Relaxed structures from a DFT study of interstitial O in SiC (P63mc)

They can include metastable forms and reference structures, such as a clean host or a free molecule. Learned potentials proposed many of the starting structures, and made any amorphous part.

A periodic cell (C48OSi48), relaxed in DD-RSH-CAM:
97
Lattice="0 0 10.0772 9.2335 5.3309 0 0 10.6619 0" pbc="T T T"
Si 4.631 7.99 0
C 0.011 10.236 1.739
C 1.569 2.745 1.886
C 0.012 5.323 1.889
C 3.138 5.321 1.875
C 6.198 5.32 1.879
C 1.604 7.876 1.862
C 4.647 7.983 1.889
C 7.688 8.07 1.888
C 3.062 10.653 1.877
C 6.121 10.655 1.878
C 7.66 13.207 1.862
C 4.612 13.313 1.886
Si 3.058 1.778 2.53
Si 4.649 4.427 2.515
Si 1.594 4.503 2.518
Si 0.014 7.082 2.509
Si 3.136 7.065 2.516
Si 6.195 7.106 2.532
Si 1.603 9.615 2.475
Si 4.608 9.761 2.515
Si 7.663 9.83 2.519
Si 6.124 12.401 2.514
Si 7.655 14.945 2.475
O 0.031 0.603 2.695
Si 0.014 2.187 2.693
C 3.072 1.795 4.423
C 1.571 4.49 4.415
C 4.635 4.456 4.409
C 0.014 7.12 4.403
C 3.106 7.122 4.409
C 6.187 7.127 4.425
C 1.55 9.769 4.37
C 4.626 9.788 4.409
C 7.688 9.822 4.416
C 6.156 12.454 4.408
C 7.71 15.102 4.371
C 0.013 1.975 4.558
Si 0.015 0.076 4.929
Si 4.625 2.68 5.033
Si 6.185 5.338 5.022
Si 0.014 5.354 5.035
Si 3.108 5.357 5.039
Si 1.555 8.007 5.024
Si 4.637 8.012 5.035
Si 3.076 10.668 5.021
Si 6.153 10.689 5.04
Si 7.708 13.339 5.023
Si 1.581 2.74 5.103
Si 7.681 8.072 5.103
C 0.014 0.018 6.879
C 4.633 2.674 6.922
C 0.014 5.337 6.921
C 3.103 5.34 6.925
C 6.177 5.338 6.915
C 1.556 7.995 6.908
C 4.63 8.005 6.924
C 3.085 10.665 6.914
C 6.16 10.671 6.926
C 7.704 13.329 6.908
C 1.575 2.693 6.968
C 7.688 8.026 6.97
Si 1.55 0.898 7.543
Si 1.558 6.22 7.546
Si 7.715 6.23 7.544
Si 0.015 8.888 7.511
Si 3.088 8.889 7.548
Si 4.623 11.559 7.549
Si 7.705 11.553 7.546
Si 6.174 14.223 7.548
Si 0.017 3.567 7.568
Si 3.11 3.569 7.574
Si 4.64 6.228 7.552
Si 6.154 8.9 7.576
C 1.56 6.198 9.437
C 4.644 6.218 9.446
C 0.016 8.837 9.404
C 3.091 8.879 9.446
C 4.621 11.549 9.444
C 7.703 11.53 9.437
C 6.174 14.21 9.446
C 1.546 0.892 9.45
C 0.015 3.56 9.457
C 3.102 3.553 9.46
C 7.719 6.223 9.451
C 6.162 8.885 9.462
Si 0.015 10.608 9.998
Si 1.548 2.676 10.073
Si 0.014 5.33 10.073
Si 3.107 5.327 10.067
Si 6.181 5.327 10.068
Si 1.561 7.965 10.054
Si 7.713 8.007 10.075
Si 3.082 10.658 10.067
Si 6.155 10.659 10.069
Si 4.631 13.321 10.075
Si 7.701 13.297 10.055

A periodic cell (C48OSi48, charge -1, net moment 1 μB), relaxed in DD-RSH-CAM:
97
Lattice="0 0 10.0772 9.2335 5.3309 0 0 10.6619 0" pbc="T T T"
Si 1.556 2.664 0.004
Si 4.637 7.991 0.005
Si 7.706 7.996 0.001
Si 4.623 13.322 0.006
C 0.01 10.266 1.752
C 1.592 2.731 1.872
C 0.013 5.331 1.876
C 3.125 5.325 1.883
C 6.19 5.316 1.881
C 1.596 7.888 1.861
C 4.641 7.984 1.891
C 7.67 8.055 1.868
C 3.07 10.646 1.881
C 6.132 10.656 1.885
C 7.665 13.217 1.862
C 4.621 13.315 1.891
Si 3.063 1.775 2.509
Si 4.641 4.426 2.513
Si 1.565 4.476 2.52
Si 0.013 7.081 2.494
Si 3.127 7.073 2.514
Si 6.196 7.106 2.511
Si 1.603 9.624 2.476
Si 4.614 9.76 2.514
Si 7.694 9.803 2.518
Si 6.131 12.405 2.514
Si 7.652 14.956 2.476
O 0.034 0.635 2.699
Si 0.015 2.241 2.706
C 3.078 1.793 4.415
C 1.573 4.487 4.418
C 4.635 4.455 4.409
C 0.015 7.121 4.396
C 3.105 7.122 4.409
C 6.186 7.126 4.415
C 1.552 9.771 4.372
C 4.628 9.785 4.409
C 7.689 9.819 4.417
C 6.16 12.455 4.408
C 7.71 15.103 4.372
C 0.016 1.959 4.577
Si 0.016 0.077 4.931
Si 4.626 2.678 5.031
Si 0.015 5.35 5.027
Si 6.184 5.339 5.018
Si 3.108 5.356 5.037
Si 1.555 8.008 5.022
Si 4.639 8.009 5.032
Si 3.08 10.669 5.018
Si 6.155 10.688 5.037
Si 7.71 13.338 5.022
Si 1.58 2.733 5.1
Si 7.686 8.066 5.099
C 0.013 0.009 6.88
C 4.63 2.674 6.923
C 0.013 5.336 6.917
C 3.102 5.339 6.925
C 6.176 5.334 6.913
C 1.556 7.995 6.909
C 4.631 8.005 6.923
C 3.083 10.665 6.914
C 6.156 10.67 6.925
C 7.705 13.326 6.909
C 1.575 2.692 6.968
C 7.686 8.023 6.968
Si 1.545 0.896 7.544
Si 1.558 6.218 7.547
Si 7.716 6.227 7.543
Si 0.014 8.888 7.519
Si 7.703 11.549 7.547
Si 0.016 3.565 7.572
Si 3.107 3.57 7.578
Si 4.64 6.227 7.553
Si 3.09 8.888 7.55
Si 6.155 8.901 7.578
Si 4.622 11.558 7.553
Si 6.173 14.219 7.55
C 1.562 6.199 9.435
C 4.64 6.22 9.446
C 7.716 6.216 9.442
C 0.016 8.842 9.413
C 3.093 8.88 9.447
C 1.546 11.547 9.443
C 7.7 11.53 9.435
C 4.623 11.55 9.447
C 6.171 14.21 9.447
C 0.016 3.556 9.458
C 3.102 3.558 9.458
C 6.162 8.889 9.458
Si 0.013 10.619 10.007
Si 0.013 5.331 10.074
Si 3.104 5.326 10.076
Si 6.178 5.332 10.072
Si 1.559 7.965 10.056
Si 3.083 10.664 10.074
Si 6.156 10.657 10.076
Si 7.703 13.295 10.057

A periodic cell (C48OSi48, charge -2), relaxed in DD-RSH-CAM:
97
Lattice="0 0 10.0772 9.2335 5.3309 0 0 10.6619 0" pbc="T T T"
C 4.636 2.676 1.85
C 1.538 2.668 1.857
C 0 5.328 1.883
C 3.079 5.329 1.882
C 6.157 5.332 1.881
C 9.23 5.328 1.857
C 1.539 7.974 1.851
C 4.616 7.997 1.881
C 7.676 8.006 1.851
C 3.08 10.661 1.856
C 6.154 10.662 1.881
C 7.697 13.327 1.882
Si 3.094 1.786 2.48
Si 1.539 4.429 2.528
Si 4.62 4.44 2.512
Si 7.703 4.447 2.528
Si 0.003 7.104 2.513
Si 3.074 7.105 2.512
Si 6.153 7.111 2.512
Si 9.215 7.116 2.481
Si 1.538 9.753 2.48
Si 4.604 9.779 2.526
Si 7.688 9.771 2.512
Si 6.155 12.442 2.512
C 3.168 1.829 4.318
C 9.144 7.159 4.319
C 1.538 9.67 4.318
C 1.538 4.42 4.413
C 4.631 4.454 4.404
C 3.082 7.087 4.404
C 6.137 7.114 4.403
C 4.597 9.783 4.411
C 7.679 9.787 4.404
C 6.174 12.444 4.404
C 9.23 12.418 4.404
C 7.714 15.114 4.413
Si 0.004 5.313 5.025
Si 3.074 5.312 5.024
Si 6.175 5.336 5.023
Si 1.54 7.975 5.007
Si 4.604 8.009 5.023
Si 7.676 8.007 5.008
Si 6.137 10.666 5.024
Si 4.636 13.337 5.006
Si 7.709 13.339 5.024
Si 0.089 0.051 5.066
Si 1.539 2.562 5.065
Si 2.988 10.713 5.064
O 1.54 11.549 5.679
C 3.087 5.348 6.917
C 6.14 5.329 6.914
C 1.54 8.001 6.911
C 4.625 7.982 6.915
C 7.698 7.994 6.912
C 6.174 10.659 6.917
C 9.228 10.675 6.917
C 4.615 13.325 6.912
C 7.686 13.31 6.915
C 1.54 2.781 6.999
C 3.176 10.605 6.999
C 9.131 15.932 7
Si 1.537 0.889 7.444
Si 1.541 6.223 7.536
Si 4.62 6.22 7.54
Si 6.159 8.883 7.536
Si 7.697 11.547 7.54
Si 6.157 14.214 7.535
Si 3.083 3.579 7.561
Si 7.673 6.208 7.564
Si 3.099 8.872 7.56
Si 9.232 8.907 7.563
Si 4.64 11.539 7.56
Si 9.214 14.2 7.563
C 1.54 0.89 9.417
C 1.541 6.205 9.434
C 4.619 6.221 9.444
C 6.144 8.893 9.434
C 7.697 11.549 9.444
C 6.172 14.223 9.434
C 3.096 3.562 9.453
C 7.684 6.231 9.456
C 0.005 8.867 9.455
C 3.077 8.87 9.452
C 9.22 8.892 9.455
C 4.632 11.561 9.452
Si 1.542 2.655 10.047
Si 0.011 10.667 10.046
Si 3.068 10.669 10.046
Si 4.633 2.674 10.058
Si 0 5.327 10.074
Si 3.081 5.328 10.073
Si 6.158 5.334 10.071
Si 1.541 7.978 10.06
Si 4.612 7.997 10.072
Si 7.679 8.007 10.059
Si 6.154 10.666 10.072
Si 7.7 13.325 10.072

A periodic cell (C48OSi48, charge -1, net moment 1 μB), relaxed in DD-RSH-CAM:
97
Lattice="0 0 10.0772 9.2335 5.3309 0 0 10.6619 0" pbc="T T T"
C 1.543 7.971 1.846
C 4.64 13.337 1.846
C 1.541 2.667 1.864
C 0.001 5.327 1.882
C 3.079 5.327 1.88
C 6.16 5.332 1.881
C 4.618 7.995 1.873
C 7.691 7.999 1.875
C 0 10.658 1.863
C 3.081 10.66 1.853
C 6.157 10.662 1.873
C 7.699 13.328 1.879
Si 0.005 1.772 2.502
Si 3.101 1.791 2.468
Si 1.54 4.432 2.525
Si 4.622 4.441 2.507
Si 0.003 7.102 2.507
Si 3.078 7.101 2.505
Si 6.158 7.109 2.512
Si 1.537 9.744 2.467
Si 4.613 9.774 2.507
Si 7.694 9.77 2.512
Si 6.16 12.441 2.505
Si 7.703 15.107 2.525
C 1.544 9.667 4.308
C 3.171 12.488 4.31
C 1.544 4.42 4.415
C 4.634 4.453 4.4
C 0 7.087 4.399
C 3.089 7.087 4.398
C 6.156 7.111 4.404
C 9.206 7.124 4.378
C 4.613 9.775 4.394
C 7.691 9.773 4.404
C 6.178 12.44 4.399
C 7.717 15.11 4.415
Si 0.006 5.314 5.023
Si 3.081 5.316 5.021
Si 6.175 5.335 5.023
Si 1.543 7.967 4.998
Si 4.614 8.002 5.015
Si 7.693 7.998 5.029
Si 3.026 10.691 4.979
Si 6.149 10.662 5.016
Si 4.644 13.339 4.999
Si 7.71 13.333 5.021
Si 1.581 2.595 5.079
Si 0.085 10.661 5.08
O 1.633 11.492 5.758
C 4.604 2.684 6.903
C 6.126 5.342 6.912
C 3.074 5.352 6.913
C 1.516 7.999 6.903
C 4.61 8 6.908
C 7.686 8.002 6.922
C 6.151 10.665 6.909
C 9.21 10.683 6.914
C 7.676 13.32 6.912
C 1.523 2.789 7.003
C 9.117 5.283 7.005
C 3.158 10.617 6.967
Si 1.472 0.928 7.507
Si 6.15 3.567 7.537
Si 1.526 6.221 7.537
Si 4.603 6.228 7.541
Si 3.059 8.852 7.547
Si 6.146 8.892 7.542
Si 4.637 11.584 7.547
Si 7.681 11.559 7.541
Si 3.071 3.59 7.567
Si 7.65 6.218 7.569
Si 9.214 8.925 7.569
Si 9.199 14.205 7.568
C 1.532 0.895 9.434
C 6.165 3.565 9.431
C 1.536 6.21 9.431
C 4.613 6.224 9.441
C 3.07 8.879 9.436
C 6.146 8.893 9.44
C 4.62 11.563 9.437
C 7.691 11.554 9.441
C 3.089 3.565 9.455
C 7.678 6.233 9.458
C 9.217 8.896 9.458
C 9.232 14.204 9.455
Si 3.067 10.669 10.047
Si 1.536 2.669 10.056
Si 4.629 2.68 10.055
Si 3.076 5.333 10.071
Si 6.153 5.337 10.073
Si 9.23 5.335 10.055
Si 1.534 7.98 10.056
Si 4.611 7.999 10.064
Si 7.684 8.005 10.072
Si 6.152 10.667 10.064
Si 9.228 10.664 10.073
Si 7.694 13.329 10.071
